Relaxed structures from a DFT study of the etch step (*Ge)SiCl3 + *Ge-Cl → *Ge-*Ge + SiCl4(g), where the two that stay were already bonded before the step (SiCl4 leaving, with a neighbour's Cl; once the site has reacted with 2 HCl) on Si0.5Ge0.5(100)-(2×1), with one Cl on each dimer atom

They can include metastable forms, forms that only their symmetry keeps from distorting, and reference structures, such as a clean host or a free molecule. Many lattices were held, and may come from another functional. Learned potentials proposed many of the starting structures, and made any amorphous part.

A slab (10 Cl, 28 Ge, 18 H and 28 Si atoms), relaxed in r2SCAN+rVV10 with the first 32 atoms held:
84
Lattice="11.0667 0 0 0 11.0667 0 0 0 27.5" pbc="T T F"
H 3.596 0.844 6.008
H 9.13 0.837 6.005
H 4.705 1.918 6.013
H 10.255 1.961 6.027
H 0.814 3.578 6.035
H 6.37 3.603 6.013
H 1.926 4.693 6.019
H 7.489 4.716 6.039
H 9.122 6.337 6.039
H 3.593 6.367 6
H 4.722 7.495 6.027
H 10.248 7.492 6.04
H 0.82 9.111 6.042
H 6.348 9.117 6.04
H 1.931 10.231 6.012
H 7.464 10.232 6.009
Ge 2.767 0 6.954
Ge 8.3 0 6.954
Si 0 2.767 6.954
Ge 5.533 2.767 6.954
Ge 2.767 5.533 6.954
Si 8.3 5.533 6.954
Si 0 8.3 6.954
Si 5.533 8.3 6.954
Si 1.383 1.383 8.337
Ge 6.917 1.383 8.337
Si 4.15 4.15 8.337
Ge 9.683 4.15 8.337
Si 1.383 6.917 8.337
Si 6.917 6.917 8.337
Ge 4.15 9.683 8.337
Ge 9.683 9.683 8.337
Si 2.724 2.824 9.664
Si 0.062 5.515 9.705
Ge 5.512 5.545 9.71
Ge 2.739 8.281 9.747
Si 8.272 8.298 9.685
Si 5.543 11.056 9.713
Ge 8.324 2.749 9.777
Ge 0.026 11.064 9.768
Ge 4.104 1.402 10.981
Si 6.9 4.172 11.039
Ge 9.681 6.897 11.007
Si 1.393 4.152 11.14
Si 1.391 9.645 11.146
Ge 6.904 9.659 11.145
Si 9.731 1.38 11.164
Ge 4.131 6.919 11.218
Si 8.235 5.553 12.325
Si 2.774 0.007 12.375
Ge 5.51 2.809 12.38
Si 0.053 2.733 12.486
Ge 11.048 8.237 12.526
Ge 8.355 0.001 12.569
Si 5.509 8.313 12.602
Ge 2.736 5.514 12.693
Ge 9.652 4.194 13.684
Si 1.44 1.325 13.812
Si 6.927 6.859 13.802
Si 4.166 9.839 13.822
Ge 6.888 1.459 13.861
Si 9.762 9.677 13.916
Ge 4.243 4.12 14.037
Ge 1.379 6.975 14.17
H 10.552 5.289 14.281
Si 5.103 0.503 15.096
Ge 3.295 2.148 15.125
Ge 7.853 3.327 15.087
Si 6.149 5.089 15.145
Ge 8.562 8.004 15.112
Ge 2.336 9.055 15.129
Si 0.473 10.672 15.083
H 9.545 6.884 15.506
Si 0.975 6.047 16.379
Cl 0.028 4.28 16.728
Cl 2.908 5.745 16.936
Cl 10.996 0.148 16.979
Cl 5.621 0.209 17.042
Cl 7.777 8.75 16.978
Cl 8.245 2.713 17.128
Cl 6.049 5.603 17.126
Cl 2.836 2.325 17.235
Cl 3.035 9.086 17.183
Cl 0.124 7.419 17.622

A slab (10 Cl, 28 Ge, 18 H and 28 Si atoms), relaxed in r2SCAN+rVV10 with the first 32 atoms held:
84
Lattice="11.0667 0 0 0 11.0667 0 0 0 27.5" pbc="T T F"
H 3.596 0.844 6.008
H 9.13 0.837 6.005
H 4.705 1.918 6.013
H 10.255 1.961 6.027
H 0.814 3.578 6.035
H 6.37 3.603 6.013
H 1.926 4.693 6.019
H 7.489 4.716 6.039
H 9.122 6.337 6.039
H 3.593 6.367 6
H 4.722 7.495 6.027
H 10.248 7.492 6.04
H 0.82 9.111 6.042
H 6.348 9.117 6.04
H 1.931 10.231 6.012
H 7.464 10.232 6.009
Ge 2.767 0 6.954
Ge 8.3 0 6.954
Si 0 2.767 6.954
Ge 5.533 2.767 6.954
Ge 2.767 5.533 6.954
Si 8.3 5.533 6.954
Si 0 8.3 6.954
Si 5.533 8.3 6.954
Si 1.383 1.383 8.337
Ge 6.917 1.383 8.337
Si 4.15 4.15 8.337
Ge 9.683 4.15 8.337
Si 1.383 6.917 8.337
Si 6.917 6.917 8.337
Ge 4.15 9.683 8.337
Ge 9.683 9.683 8.337
Si 2.719 2.809 9.666
Si 0.06 5.506 9.698
Ge 5.538 5.536 9.731
Ge 2.747 8.289 9.738
Si 8.274 8.292 9.693
Si 5.546 11.047 9.71
Ge 11.065 0.032 9.76
Ge 8.319 2.754 9.775
Ge 4.12 1.393 10.985
Ge 9.703 6.901 11.013
Si 1.375 4.13 11.123
Si 6.955 4.177 11.09
Si 1.388 9.692 11.085
Si 9.683 1.388 11.189
Ge 4.141 6.927 11.206
Ge 6.902 9.659 11.151
Ge 5.536 2.779 12.387
Si 8.322 5.551 12.404
Si 2.767 11.059 12.376
Si 0.001 2.74 12.508
Ge 0.033 8.298 12.472
Ge 8.294 0.013 12.616
Ge 2.656 5.58 12.601
Si 5.527 8.308 12.618
Si 1.382 1.295 13.779
Ge 9.594 4.102 13.847
Si 6.948 6.834 13.823
Ge 4.176 4.153 13.872
Si 9.732 9.657 13.882
Si 4.112 9.768 13.874
Ge 6.751 1.368 13.988
Ge 1.041 6.68 14.148
Ge 2.099 8.776 14.644
H 10.426 4.937 14.844
Ge 3.163 2.275 15.035
Si 0.471 10.587 15.035
Ge 7.699 3.28 15.141
Si 6.008 5.083 15.101
Si 4.856 0.513 15.184
Ge 8.501 8.065 15.159
H 9.394 7.148 16.012
Cl 7.303 9.204 16.579
Cl 2.512 2.896 17.021
Cl 5.567 5.653 17.028
Cl 0.16 10.96 17.032
Cl 5.044 0.287 17.217
Cl 8.314 2.892 17.191
Cl 3.046 8.404 17.526
Cl 0.53 6.242 17.777
Si 1.917 7.276 18.811
Cl 3.148 6.004 19.768
Cl 1.02 8.521 20.115

A slab (6 Cl, 28 Ge, 18 H and 27 Si atoms), relaxed in r2SCAN+rVV10 with the first 32 atoms held:
79
Lattice="11.0667 0 0 0 11.0667 0 0 0 27.5" pbc="T T F"
H 3.596 0.844 6.008
H 9.13 0.837 6.006
H 4.704 1.918 6.013
H 10.255 1.961 6.027
H 0.814 3.578 6.035
H 6.37 3.603 6.013
H 1.926 4.693 6.019
H 7.489 4.716 6.039
H 9.122 6.337 6.039
H 3.593 6.368 6
H 4.722 7.494 6.027
H 10.248 7.492 6.04
H 0.82 9.111 6.042
H 6.348 9.117 6.04
H 1.931 10.231 6.012
H 7.464 10.232 6.009
Ge 2.767 0 6.954
Ge 8.3 0 6.954
Si 0 2.767 6.954
Ge 5.533 2.767 6.954
Ge 2.767 5.533 6.954
Si 8.3 5.533 6.954
Si 0 8.3 6.954
Si 5.533 8.3 6.954
Si 1.383 1.383 8.337
Ge 6.917 1.383 8.337
Si 4.15 4.15 8.337
Ge 9.683 4.15 8.337
Si 1.383 6.917 8.337
Si 6.917 6.917 8.337
Ge 4.15 9.683 8.337
Ge 9.683 9.683 8.337
Si 2.729 2.807 9.678
Si 0.055 5.508 9.69
Ge 5.551 5.52 9.723
Ge 2.746 8.286 9.736
Si 8.248 8.306 9.69
Si 5.544 11.05 9.718
Ge 11.062 0.039 9.756
Ge 8.324 2.75 9.779
Ge 4.109 1.374 11.01
Ge 9.659 6.882 10.971
Si 1.36 4.13 11.125
Si 6.95 4.158 11.097
Si 1.392 9.7 11.074
Si 9.694 1.394 11.201
Ge 4.183 6.943 11.189
Ge 6.894 9.673 11.181
Ge 5.554 2.75 12.401
Si 8.304 5.552 12.397
Ge 11.01 8.296 12.386
Si 2.77 11.027 12.4
Si 0.027 2.73 12.532
Ge 8.335 0.005 12.641
Ge 2.739 5.516 12.589
Si 5.505 8.329 12.66
Si 1.399 1.261 13.8
Ge 9.673 4.186 13.834
Si 6.96 6.858 13.829
Ge 1.687 7.38 13.776
Ge 4.23 4.123 13.924
Si 4.003 9.707 13.921
Si 9.807 9.66 13.908
Ge 6.815 1.389 14.02
H 10.565 5.115 14.701
Ge 3.193 2.235 15.049
Si 6.048 5.115 15.125
Si 0.549 10.554 15.113
Si 4.895 0.467 15.177
Ge 7.778 3.342 15.169
Ge 8.546 8.069 15.154
Ge 2.352 8.847 15.603
H 9.45 7.112 15.96
Cl 7.396 9.186 16.62
Cl 10.916 0.154 16.942
Cl 2.542 2.83 17.037
Cl 5.572 5.692 17.033
Cl 5.041 0.201 17.206
Cl 8.31 2.966 17.235

A slab (6 Cl, 28 Ge, 18 H and 27 Si atoms), relaxed in r2SCAN+rVV10 with the first 32 atoms held:
79
Lattice="11.0667 0 0 0 11.0667 0 0 0 27.5" pbc="T T F"
H 3.596 0.844 6.008
H 9.13 0.837 6.005
H 4.705 1.918 6.013
H 10.255 1.961 6.027
H 0.814 3.578 6.035
H 6.37 3.603 6.013
H 1.926 4.693 6.019
H 7.489 4.716 6.039
H 9.122 6.337 6.039
H 3.593 6.367 6
H 4.722 7.495 6.027
H 10.248 7.492 6.04
H 0.82 9.111 6.042
H 6.348 9.117 6.04
H 1.931 10.231 6.012
H 7.464 10.232 6.009
Ge 2.767 0 6.954
Ge 8.3 0 6.954
Si 0 2.767 6.954
Ge 5.533 2.767 6.954
Ge 2.767 5.533 6.954
Si 8.3 5.533 6.954
Si 0 8.3 6.954
Si 5.533 8.3 6.954
Si 1.383 1.383 8.337
Ge 6.917 1.383 8.337
Si 4.15 4.15 8.337
Ge 9.683 4.15 8.337
Si 1.383 6.917 8.337
Si 6.917 6.917 8.337
Ge 4.15 9.683 8.337
Ge 9.683 9.683 8.337
Si 2.717 2.811 9.665
Si 0.063 5.505 9.698
Ge 5.538 5.534 9.733
Ge 2.748 8.286 9.737
Si 8.279 8.29 9.696
Si 5.549 11.044 9.707
Ge 11.06 0.035 9.759
Ge 8.317 2.755 9.774
Ge 4.125 1.396 10.976
Ge 9.706 6.891 11.018
Si 1.372 4.131 11.125
Si 6.955 4.176 11.093
Si 1.387 9.694 11.076
Ge 6.904 9.657 11.149
Si 9.677 1.389 11.19
Ge 4.14 6.924 11.209
Ge 5.536 2.775 12.388
Si 8.321 5.547 12.413
Si 2.766 11.065 12.359
Si 11.061 2.744 12.507
Ge 0.028 8.313 12.473
Ge 8.285 0.015 12.618
Ge 2.659 5.571 12.608
Si 5.534 8.303 12.614
Si 1.382 1.299 13.764
Si 6.951 6.832 13.83
Si 4.112 9.766 13.849
Ge 4.177 4.145 13.876
Ge 9.584 4.094 13.859
Si 9.722 9.662 13.884
Ge 6.736 1.358 13.997
Ge 1.046 6.681 14.157
Ge 2.091 8.785 14.584
H 10.414 4.926 14.857
Ge 3.157 2.269 15.036
Si 0.473 10.591 15.013
Si 6 5.086 15.108
Si 4.836 0.495 15.185
Ge 7.684 3.27 15.152
Ge 8.501 8.068 15.168
H 9.398 7.157 16.028
Cl 7.31 9.232 16.569
Cl 2.496 2.869 17.018
Cl 5.535 5.68 17.018
Cl 0.199 10.953 17.015
Cl 4.969 0.204 17.21
Cl 8.283 2.866 17.199

A slab (6 Cl, 28 Ge, 18 H and 27 Si atoms), relaxed in r2SCAN+rVV10 with the first 32 atoms held:
79
Lattice="11.0667 0 0 0 11.0667 0 0 0 27.5" pbc="T T F"
H 3.596 0.844 6.008
H 9.13 0.837 6.005
H 4.705 1.918 6.013
H 10.255 1.961 6.027
H 0.814 3.578 6.035
H 6.37 3.603 6.013
H 1.926 4.693 6.019
H 7.489 4.716 6.039
H 9.122 6.337 6.039
H 3.593 6.367 6
H 4.722 7.495 6.027
H 10.248 7.492 6.04
H 0.82 9.111 6.042
H 6.348 9.117 6.04
H 1.931 10.231 6.012
H 7.464 10.232 6.009
Ge 2.767 0 6.954
Ge 8.3 0 6.954
Si 0 2.767 6.954
Ge 5.533 2.767 6.954
Ge 2.767 5.533 6.954
Si 8.3 5.533 6.954
Si 0 8.3 6.954
Si 5.533 8.3 6.954
Si 1.383 1.383 8.337
Ge 6.917 1.383 8.337
Si 4.15 4.15 8.337
Ge 9.683 4.15 8.337
Si 1.383 6.917 8.337
Si 6.917 6.917 8.337
Ge 4.15 9.683 8.337
Ge 9.683 9.683 8.337
Si 2.718 2.811 9.665
Si 0.063 5.504 9.698
Ge 5.539 5.533 9.733
Ge 2.747 8.286 9.737
Si 8.279 8.29 9.696
Si 5.549 11.044 9.707
Ge 11.06 0.035 9.758
Ge 8.316 2.756 9.775
Ge 4.127 1.399 10.976
Ge 9.705 6.89 11.018
Si 1.373 4.131 11.126
Si 6.955 4.178 11.097
Si 1.387 9.694 11.075
Ge 6.904 9.657 11.148
Si 9.678 1.389 11.188
Ge 4.141 6.923 11.207
Si 2.766 0.001 12.355
Ge 5.539 2.774 12.392
Si 8.32 5.55 12.418
Si 11.061 2.743 12.505
Ge 0.026 8.313 12.473
Ge 8.286 0.016 12.617
Ge 2.662 5.57 12.609
Si 5.533 8.303 12.612
Si 1.383 1.299 13.762
Si 6.949 6.838 13.837
Si 4.111 9.769 13.842
Ge 4.181 4.146 13.879
Ge 9.589 4.095 13.859
Si 9.722 9.663 13.885
Ge 6.742 1.36 14.001
Ge 1.047 6.681 14.156
Ge 2.09 8.786 14.577
H 10.427 4.931 14.848
Ge 3.158 2.269 15.036
Si 0.475 10.591 15.012
Si 6.004 5.087 15.113
Si 4.836 0.494 15.182
Ge 7.691 3.273 15.157
Ge 8.509 8.068 15.173
H 9.416 7.143 16.006
Cl 7.355 9.225 16.609
Cl 2.498 2.869 17.019
Cl 5.548 5.674 17.028
Cl 0.207 10.955 17.013
Cl 4.962 0.189 17.205
Cl 8.287 2.864 17.204
